Relaxed structures: HfSeS on Mo0.5W0.5S2

In the stack, the two sheets are strained by up to about 3% to share a cell.

The stack (Hf13Mo8S45Se13W8), relaxed in r2SCAN+rVV10:
87
Lattice="13.0036 0 0 6.5018 11.2621 0 0 0 23.471" pbc="T T F"
S 3.251 1.882 7.026
S 6.502 1.881 7.028
S 9.753 1.882 7.026
S 13.004 1.881 7.027
S 4.876 4.687 7.024
S 8.128 4.687 7.025
S 11.377 4.686 7.022
S 14.631 4.687 7.022
S 6.502 7.514 7.027
S 9.752 7.512 7.026
S 13.003 7.514 7.022
S 16.255 7.513 7.026
S 8.126 10.318 7.026
S 11.378 10.319 7.024
S 14.628 10.319 7.024
S 17.881 10.318 7.026
W 4.877 2.824 8.562
W 8.128 2.822 8.562
W 11.379 2.821 8.56
W 14.631 2.823 8.559
Mo 3.252 5.626 8.558
Mo 6.503 5.624 8.561
Mo 9.753 5.622 8.559
Mo 13.004 5.624 8.555
W 8.126 8.453 8.562
W 11.377 8.453 8.558
W 14.627 8.455 8.557
W 17.88 8.455 8.562
Mo 6.502 11.255 8.562
Mo 9.752 11.255 8.562
Mo 13.002 11.255 8.561
Mo 16.254 11.255 8.561
S 3.253 1.885 10.096
S 6.501 1.882 10.098
S 9.754 1.881 10.097
S 13.008 1.884 10.094
S 4.877 4.691 10.097
S 8.13 4.684 10.098
S 11.382 4.684 10.089
S 14.632 4.691 10.088
S 6.501 7.513 10.098
S 9.753 7.507 10.092
S 13.001 7.512 10.084
S 16.251 7.517 10.089
S 8.127 10.317 10.101
S 11.376 10.316 10.096
S 14.624 10.319 10.096
S 17.879 10.32 10.1
S 2.308 0.746 13.439
S 11.81 1.614 13.441
S 8.312 2.482 13.439
S 4.811 3.343 13.441
S 14.311 4.21 13.447
S 10.809 5.082 13.447
S 7.311 5.947 13.438
S 16.817 6.808 13.447
S 9.814 8.549 13.442
S 6.313 9.412 13.438
S 15.819 10.277 13.44
S 12.316 11.146 13.441
S 13.316 7.679 13.451
Hf 0.309 0.17 14.864
Hf 9.812 1.036 14.864
Hf 6.312 1.903 14.864
Hf 2.811 2.769 14.865
Hf 12.313 3.634 14.867
Hf 8.812 4.501 14.865
Hf 5.313 5.368 14.865
Hf 14.815 6.234 14.868
Hf 11.312 7.101 14.867
Hf 7.812 7.967 14.864
Hf 17.316 8.834 14.865
Hf 13.813 9.701 14.865
Hf 10.312 10.567 14.865
Se 7.812 0.459 16.505
Se 4.311 1.325 16.505
Se 13.813 2.19 16.505
Se 10.312 3.058 16.505
Se 6.812 3.924 16.505
Se 3.311 4.79 16.505
Se 12.813 5.657 16.505
Se 9.312 6.524 16.505
Se 5.812 7.39 16.505
Se 15.315 8.256 16.505
Se 11.813 9.123 16.505
Se 8.312 9.989 16.505
Se 17.815 10.854 16.505
